Relaxed structures from a DFT study of the reaction SnCl2(g) + H* → SnHCl2* (insertion in a surface bond) at a surface Ge atom on H-covered Ge(110)

They can include metastable forms and reference structures, such as a clean host or a free molecule. Learned potentials proposed many of the starting structures, and made any amorphous part.

A slab (Cl2Ge60H24Sn), relaxed in r2SCAN+rVV10 with the first 24 atoms held:
87
Lattice="12.0007 0 0 0 11.3144 0 0 0 25" pbc="T T F"
H 0 0.889 6
H 4 0.889 6
H 8.001 0.889 6
H 2 3.354 6
H 6 3.354 6
H 10.001 3.354 6
H 0 6.546 6
H 4 6.546 6
H 8.001 6.546 6
H 2 9.011 6
H 6 9.011 6
H 10.001 9.011 6
Ge 0 0 7.257
Ge 4 0 7.257
Ge 8.001 0 7.257
Ge 2 4.243 7.257
Ge 6 4.243 7.257
Ge 10.001 4.243 7.257
Ge 0 5.657 7.257
Ge 4 5.657 7.257
Ge 8.001 5.657 7.257
Ge 2 9.9 7.257
Ge 6 9.9 7.257
Ge 10.001 9.9 7.257
Ge 4 1.414 9.239
Ge 8.002 1.413 9.238
Ge 11.999 1.414 9.238
Ge 1.998 2.825 9.235
Ge 6.001 2.824 9.235
Ge 10 2.827 9.238
Ge 3.999 7.08 9.228
Ge 8.001 7.072 9.238
Ge 11.998 7.073 9.238
Ge 1.997 8.487 9.238
Ge 6.002 8.487 9.238
Ge 9.999 8.487 9.239
Ge 4 0.003 11.236
Ge 8.002 0.004 11.234
Ge 11.998 0.002 11.234
Ge 1.996 4.241 11.226
Ge 6.001 4.24 11.226
Ge 10 4.238 11.234
Ge 3.998 5.648 11.203
Ge 8.001 5.655 11.229
Ge 11.997 5.657 11.231
Ge 1.998 9.902 11.231
Ge 6.001 9.902 11.232
Ge 10 9.896 11.236
Ge 0 1.416 13.23
Ge 4.001 1.419 13.232
Ge 7.998 1.422 13.227
Ge 2.001 2.838 13.228
Ge 5.998 2.842 13.23
Ge 10.001 2.833 13.235
Ge 3.998 7.078 13.182
Ge 8.001 7.059 13.229
Ge 11.997 7.059 13.232
Ge 1.99 8.481 13.22
Ge 6.006 8.48 13.221
Ge 9.998 8.479 13.229
Ge 4 5.592 15.11
Ge 1.977 4.248 15.229
Ge 6.027 4.253 15.23
Ge 10 4.259 15.213
Ge 8.011 5.655 15.22
Ge 11.994 5.651 15.224
Ge 1.996 9.911 15.192
Ge 5.999 9.911 15.193
Ge 9.993 9.913 15.198
Ge 3.999 11.297 15.204
Ge 7.998 11.301 15.195
Ge 11.996 11.295 15.201
H 3.999 6.649 16.317
H 5.984 3.324 16.449
H 1.995 9.005 16.443
H 6.002 9.005 16.445
H 0.003 0.873 16.456
H 3.998 0.873 16.46
H 7.991 0.876 16.452
H 2.019 3.321 16.451
H 9.995 3.355 16.459
H 8.02 6.571 16.452
H 11.994 6.563 16.461
H 9.982 9.021 16.452
Sn 4.02 7.133 18.367
Cl 5.874 5.62 18.634
Cl 2.252 5.53 18.68

A slab (Cl2Ge60H24Sn), relaxed in r2SCAN+rVV10 with the first 24 atoms held:
87
Lattice="12.0007 0 0 0 11.3144 0 0 0 25" pbc="T T F"
H 0 0.889 6
H 4 0.889 6
H 8.001 0.889 6
H 2 3.354 6
H 6 3.354 6
H 10.001 3.354 6
H 0 6.546 6
H 4 6.546 6
H 8.001 6.546 6
H 2 9.011 6
H 6 9.011 6
H 10.001 9.011 6
Ge 0 0 7.257
Ge 4 0 7.257
Ge 8.001 0 7.257
Ge 2 4.243 7.257
Ge 6 4.243 7.257
Ge 10.001 4.243 7.257
Ge 0 5.657 7.257
Ge 4 5.657 7.257
Ge 8.001 5.657 7.257
Ge 2 9.9 7.257
Ge 6 9.9 7.257
Ge 10.001 9.9 7.257
Ge -0.001 1.416 9.236
Ge 3.999 1.414 9.24
Ge 8.001 1.416 9.236
Ge 2 2.826 9.237
Ge 6 2.826 9.237
Ge 10 2.827 9.235
Ge 0 7.071 9.238
Ge 4 7.076 9.23
Ge 8 7.072 9.237
Ge 1.998 8.486 9.235
Ge 6.001 8.486 9.236
Ge 10.001 8.485 9.238
Ge 0 0.008 11.231
Ge 3.997 0.005 11.238
Ge 8.003 0.002 11.227
Ge 1.999 4.236 11.234
Ge 5.999 4.236 11.233
Ge 10 4.239 11.228
Ge -0.001 5.654 11.23
Ge 3.998 5.65 11.213
Ge 8 5.653 11.228
Ge 1.997 9.903 11.224
Ge 6 9.907 11.223
Ge 10.003 9.9 11.23
Ge 0.001 1.418 13.23
Ge 8.005 1.411 13.225
Ge 2.005 2.834 13.239
Ge 5.994 2.809 13.223
Ge 10.001 2.831 13.225
Ge 3.998 7.104 13.177
Ge 8.001 7.074 13.214
Ge 11.999 7.063 13.225
Ge 1.984 8.495 13.216
Ge 6.01 8.497 13.214
Ge 10.003 8.486 13.225
Ge 3.993 1.392 13.256
Ge 3.999 5.615 15.103
Ge 1.979 4.262 15.228
Ge 6.015 4.255 15.189
Ge 10 4.259 15.2
Ge 8.006 5.651 15.191
Ge 11.99 5.659 15.219
Ge 1.984 9.89 15.209
Ge 6.009 9.901 15.201
Ge 10.003 9.916 15.198
Ge 0.003 11.297 15.197
Ge 3.993 11.262 15.233
Ge 8.001 11.294 15.195
H 0.003 0.879 16.448
H 7.996 0.878 16.445
H 9.981 3.359 16.449
H 7.991 6.549 16.443
H 4.068 6.596 16.359
H 1.94 8.96 16.43
H 6.054 8.974 16.428
H 10.002 9.016 16.448
H 3.997 0.852 16.478
H 2.03 3.357 16.466
H 5.971 3.388 16.462
H 11.98 6.565 16.459
Sn 4.486 6.598 18.499
Cl 3.868 8.919 18.604
Cl 2.277 5.685 18.738

A slab (Cl2Ge60H24Sn), relaxed in r2SCAN+rVV10 with the first 24 atoms held:
87
Lattice="12.0007 0 0 0 11.3144 0 0 0 25" pbc="T T F"
H 0 0.889 6
H 4 0.889 6
H 8.001 0.889 6
H 2 3.354 6
H 6 3.354 6
H 10.001 3.354 6
H 0 6.546 6
H 4 6.546 6
H 8.001 6.546 6
H 2 9.011 6
H 6 9.011 6
H 10.001 9.011 6
Ge 0 0 7.257
Ge 4 0 7.257
Ge 8.001 0 7.257
Ge 2 4.243 7.257
Ge 6 4.243 7.257
Ge 10.001 4.243 7.257
Ge 0 5.657 7.257
Ge 4 5.657 7.257
Ge 8.001 5.657 7.257
Ge 2 9.9 7.257
Ge 6 9.9 7.257
Ge 10.001 9.9 7.257
Ge -0.001 1.415 9.237
Ge 4 1.415 9.237
Ge 8.002 1.416 9.236
Ge 1.999 2.827 9.237
Ge 6.001 2.826 9.235
Ge 10.001 2.829 9.236
Ge 0 7.072 9.236
Ge 4 7.076 9.231
Ge 8.001 7.072 9.237
Ge 1.999 8.486 9.237
Ge 6.002 8.486 9.236
Ge 10.001 8.485 9.236
Ge 3.999 0.003 11.231
Ge 8.003 0.001 11.226
Ge 11.999 0.003 11.229
Ge 1.996 4.24 11.231
Ge 6.004 4.24 11.227
Ge 10.001 4.24 11.23
Ge 4 5.651 11.215
Ge 8.003 5.658 11.229
Ge 11.999 5.658 11.228
Ge 1.999 9.902 11.227
Ge 6.001 9.904 11.225
Ge 10.001 9.898 11.229
Ge 3.998 1.408 13.232
Ge 8.006 1.405 13.225
Ge 11.997 1.408 13.23
Ge 1.997 2.822 13.224
Ge 6.004 2.814 13.212
Ge 10 2.828 13.226
Ge 4.001 7.106 13.18
Ge 8.002 7.072 13.222
Ge 11.999 7.071 13.221
Ge 1.988 8.498 13.226
Ge 6.012 8.5 13.223
Ge 10.001 8.489 13.226
Ge 4.004 5.604 15.103
Ge 6.025 4.248 15.183
Ge 1.974 4.26 15.196
Ge 10 4.26 15.198
Ge 8.008 5.655 15.204
Ge 11.987 5.661 15.206
Ge 2.003 9.906 15.213
Ge 6.001 9.908 15.209
Ge 10.001 9.911 15.204
Ge 0.004 11.291 15.203
Ge 4.001 11.29 15.204
Ge 7.999 11.292 15.2
H 0.001 0.882 16.45
H 8 0.883 16.445
H 5.984 3.363 16.444
H 4.018 6.553 16.366
H 6 8.997 16.447
H 4.002 0.88 16.451
H 2.018 3.378 16.459
H 10.001 3.365 16.451
H 7.987 6.544 16.459
H 11.99 6.556 16.453
H 2.005 8.994 16.451
H 10 9.009 16.451
Sn 4.025 5.711 18.477
Cl 2.053 7.06 18.711
Cl 5.66 7.434 18.813
